Relaxed structures from a DFT study of these cases:
- MoCl5 adsorbed on a full inhibitor layer of methanesulfonic acid (bound by MeSO3H → CH3SO3* + ½ H2; 6.1 per nm²) on bare W(110)
- the reaction [CH3O3S]* + MoCl5 → Cl* + [CH3O3S]MoCl4* at a full inhibitor layer of methanesulfonic acid (bound by MeSO3H → CH3SO3* + ½ H2; 6.1 per nm²) on bare W(110)
- the reaction MoCl5 → MoCl4* + Cl* at a full inhibitor layer of methanesulfonic acid (bound by MeSO3H → CH3SO3* + ½ H2; 6.1 per nm²) on bare W(110)
- MoCl5 adsorbed on a full inhibitor layer of methanesulfonic acid (bound by MeSO3H → CH3SO3* + ½ H2; 6.1 per nm²), less one molecule per cell, on bare W(110)
- the reaction MoCl5 → MoCl4* + Cl* at a full inhibitor layer of methanesulfonic acid (bound by MeSO3H → CH3SO3* + ½ H2; 6.1 per nm²), less one molecule per cell, on bare W(110)
- the reaction [CH3O3S]* + MoCl5 → Cl* + [CH3O3S]MoCl4* at a full inhibitor layer of methanesulfonic acid (bound by MeSO3H → CH3SO3* + ½ H2; 6.1 per nm²), less one molecule per cell, on bare W(110)

They can include metastable forms and reference structures, such as a clean host or a free molecule. Learned potentials proposed many of the starting structures, and made any amorphous part.

A slab (C8Cl5H24MoO24S8W84, net moment 2.3 μB), relaxed in r2SCAN+rVV10 with the first 42 atoms held:
154
Lattice="12.9382 0 0 -5.9863 11.47 0 0 0 30" pbc="T T F"
W 3.862 0.273 6
W 11.586 0.819 6
W 6.373 1.365 6
W 1.159 1.912 6
W 8.883 2.458 6
W 3.669 3.004 6
W -1.545 3.55 6
W 6.179 4.096 6
W 0.965 4.643 6
W 8.69 5.189 6
W 3.476 5.735 6
W -1.738 6.281 6
W 5.986 6.827 6
W 0.772 7.374 6
W 8.497 7.92 6
W 3.283 8.466 6
W -1.931 9.012 6
W 5.793 9.558 6
W 0.579 10.104 6
W -4.635 10.651 6
W 3.09 11.197 6
W 0 0 8.235
W 7.724 0.546 8.235
W 2.51 1.092 8.235
W 10.235 1.639 8.235
W 5.021 2.185 8.235
W -0.193 2.731 8.235
W 7.531 3.277 8.235
W 2.317 3.823 8.235
W 10.042 4.37 8.235
W 4.828 4.916 8.235
W -0.386 5.462 8.235
W 7.338 6.008 8.235
W 2.124 6.554 8.235
W -3.09 7.101 8.235
W 4.635 7.647 8.235
W -0.579 8.193 8.235
W 7.145 8.739 8.235
W 1.931 9.285 8.235
W -3.283 9.832 8.235
W 4.441 10.378 8.235
W -0.772 10.924 8.235
W 6.17 4.088 10.447
W 8.704 5.196 10.449
W 5.786 9.55 10.45
W 3.847 0.276 10.465
W 11.58 0.819 10.47
W 6.357 1.356 10.464
W 1.161 1.926 10.497
W 8.877 2.45 10.466
W 3.651 3.004 10.475
W -1.54 3.551 10.485
W 0.962 4.629 10.486
W 3.472 5.735 10.471
W -1.715 6.302 10.469
W 5.993 6.832 10.463
W 0.793 7.381 10.479
W 8.508 7.926 10.464
W 3.294 8.479 10.473
W -1.918 9.006 10.47
W 0.578 10.081 10.481
W -4.639 10.65 10.453
W 3.086 11.186 10.469
W 7.658 0.551 12.643
W 10.129 1.654 12.646
W 7.518 3.277 12.616
W 10.012 4.432 12.625
W 4.833 4.859 12.629
W -0.331 5.493 12.63
W 7.356 6.014 12.595
W 2.164 6.542 12.601
W 4.695 7.614 12.648
W 7.185 8.762 12.65
W -3.279 9.867 12.643
W -0.817 10.878 12.626
W 6.883 11.465 12.574
W 2.486 1.101 12.666
W 5.009 2.161 12.665
W -0.211 2.741 12.712
W -3.08 7.124 12.658
W 1.979 9.273 12.722
W 4.458 10.373 12.71
W 2.361 3.823 12.765
W -0.534 8.16 12.841
O -0.346 1.16 14.386
Cl -0.343 4.273 14.697
O 7.294 0.66 14.759
O 5.184 1.941 14.828
O 9.877 1.938 14.785
O 7.718 3.211 14.789
O 9.816 4.383 14.822
O 5.058 4.928 14.767
O 7.193 6.033 14.765
O -3.311 7.311 14.836
O 5.074 7.369 14.809
O -0.438 8.214 14.834
O 7.488 8.582 14.79
O 2.182 9.546 14.813
O -3.355 9.758 14.813
O 4.479 10.237 14.816
O -0.819 10.978 14.761
O 1.985 0.948 15.014
O 2.512 3.728 14.952
S 5.895 0.699 15.235
S 9.136 3.142 15.237
S 5.783 6.135 15.2
S -4.032 8.531 15.263
S 0.63 1.028 15.555
S 3.272 10.044 15.705
H 6.934 10.254 15.677
O 2.853 5.841 16.11
S 2.67 4.416 16.264
H -1.556 6.259 16.423
H 3.484 7.806 16.42
S -0.453 8.337 16.373
C 7.018 11.075 16.378
O 0.328 2.118 16.468
H 4.918 3.673 16.496
O 2.984 11.202 16.496
H 0.215 6.111 16.667
O -1.591 9.113 16.787
H 6.037 11.362 16.758
C -0.676 6.686 16.902
O 0.81 8.797 16.881
C 3.665 8.778 16.858
C 5.915 0.622 16.971
C 9.128 3.028 16.972
C 5.856 6.16 16.951
C -4.162 8.486 17.028
C 4.011 3.613 17.079
H 4.709 8.93 17.128
H 8.765 2.03 17.215
H 3.698 2.575 17.188
O 1.559 4.158 17.206
H 6.405 7.055 17.227
H -5.235 10.909 17.206
H 0.493 11.197 17.235
H 4.878 0.547 17.306
H 6.393 1.524 17.348
H 10.153 3.161 17.33
H 6.388 5.272 17.282
H 4.842 6.193 17.337
H 7.719 8.508 17.271
H 8.491 3.816 17.369
H -3.678 7.577 17.375
H -3.646 9.351 17.435
H 3.011 8.941 17.709
H -0.8 6.727 17.982
H 4.088 4.055 18.072
Cl 2.537 0.913 18.324
Mo 0.788 2.629 18.53
Cl -1.079 4.101 18.687
Cl 12.381 0.97 19.398
Cl 1.861 3.558 20.306

A slab (C8H24O24S8W84), relaxed in r2SCAN+rVV10 with the first 42 atoms held:
148
Lattice="12.9382 0 0 -5.9863 11.47 0 0 0 25" pbc="T T F"
W 3.862 0.273 6
W 11.586 0.819 6
W 6.373 1.365 6
W 1.159 1.912 6
W 8.883 2.458 6
W 3.669 3.004 6
W -1.545 3.55 6
W 6.179 4.096 6
W 0.965 4.643 6
W 8.69 5.189 6
W 3.476 5.735 6
W -1.738 6.281 6
W 5.986 6.827 6
W 0.772 7.374 6
W 8.497 7.92 6
W 3.283 8.466 6
W -1.931 9.012 6
W 5.793 9.558 6
W 0.579 10.104 6
W -4.635 10.651 6
W 3.09 11.197 6
W 0 0 8.235
W 7.724 0.546 8.235
W 2.51 1.092 8.235
W 10.235 1.639 8.235
W 5.021 2.185 8.235
W -0.193 2.731 8.235
W 7.531 3.277 8.235
W 2.317 3.823 8.235
W 10.042 4.37 8.235
W 4.828 4.916 8.235
W -0.386 5.462 8.235
W 7.338 6.008 8.235
W 2.124 6.554 8.235
W -3.09 7.101 8.235
W 4.635 7.647 8.235
W -0.579 8.193 8.235
W 7.145 8.739 8.235
W 1.931 9.285 8.235
W -3.283 9.832 8.235
W 4.441 10.378 8.235
W -0.772 10.924 8.235
W 3.668 2.998 10.443
W 3.853 0.27 10.462
W 11.575 0.805 10.465
W 6.365 1.359 10.471
W 1.159 1.924 10.466
W 8.879 2.453 10.472
W -1.542 3.559 10.465
W 6.183 4.088 10.452
W 0.967 4.654 10.468
W 8.703 5.196 10.459
W 3.481 5.738 10.458
W -1.721 6.291 10.476
W 5.992 6.832 10.469
W 0.773 7.386 10.494
W 8.502 7.924 10.471
W 3.282 8.474 10.482
W -1.926 9.007 10.481
W 5.783 9.555 10.459
W 0.576 10.087 10.481
W -4.643 10.653 10.465
W 3.087 11.187 10.473
W 12.874 0.018 12.606
W 7.665 0.556 12.646
W 10.162 1.64 12.635
W -0.182 2.725 12.596
W 7.552 3.289 12.639
W 2.317 3.812 12.638
W 10.084 4.421 12.646
W 4.821 4.856 12.611
W 7.336 5.998 12.62
W 2.179 6.579 12.643
W -0.816 10.879 12.644
W 2.499 1.104 12.654
W 5.023 2.181 12.657
W -0.332 5.42 12.689
W -3.107 7.117 12.662
W 4.694 7.629 12.654
W 7.159 8.774 12.652
W 1.948 9.293 12.725
W -3.292 9.87 12.657
W 4.443 10.377 12.723
W -0.571 8.177 12.777
O -0.198 1.423 14.457
O 7.313 0.701 14.789
O 9.954 1.866 14.808
O 5.202 1.997 14.837
O 2.24 3.976 14.773
O 4.879 4.899 14.817
O 7.082 5.98 14.832
O 2.204 6.418 14.819
O -3.431 7.292 14.825
O 4.994 7.341 14.843
O 7.391 8.62 14.827
O -0.815 11.02 14.789
O 2.18 1.108 14.909
O 7.863 3.249 14.869
O 10.058 4.312 14.859
O 0.088 5.189 14.918
O -0.583 8.087 14.916
O 2.088 9.542 14.882
O -3.392 9.739 14.884
O 4.409 10.232 14.881
S 5.905 0.75 15.225
S 9.288 3.111 15.242
S 5.661 6.079 15.217
S 1.527 5.18 15.259
S -4.127 8.523 15.254
S 0.865 1.329 15.543
S 3.205 10.009 15.746
H 7.13 10.554 15.7
H -2.322 6.528 16.447
H 3.388 7.747 16.356
S -0.572 8.152 16.413
C -5.624 11.358 16.407
O 0.785 2.403 16.491
O 2.922 11.125 16.611
H -0.77 5.816 16.846
H 12.376 0.155 16.917
C 3.579 8.687 16.857
O -1.35 9.264 16.923
C 5.913 0.713 16.973
C 9.332 3.011 16.995
C 1.709 5.146 17.005
C 5.689 6.038 16.978
C -1.4 6.682 16.997
O 0.77 8.075 16.956
C -4.221 8.392 17.011
H 4.625 8.799 17.137
H -4.831 11.123 17.114
H 2.741 4.847 17.179
H 8.569 7.337 17.232
H 4.875 0.662 17.292
H 6.4 1.622 17.32
H 8.898 2.049 17.265
H 10.379 3.05 17.289
H 6.161 5.1 17.264
H 4.667 6.087 17.346
H 6.26 6.891 17.334
H 0.471 11.292 17.276
H 8.777 3.851 17.406
H 1.043 4.387 17.402
H 1.494 6.15 17.369
H -3.275 8.753 17.415
H 7.871 8.979 17.353
H 2.914 8.816 17.705
H -1.579 6.855 18.058
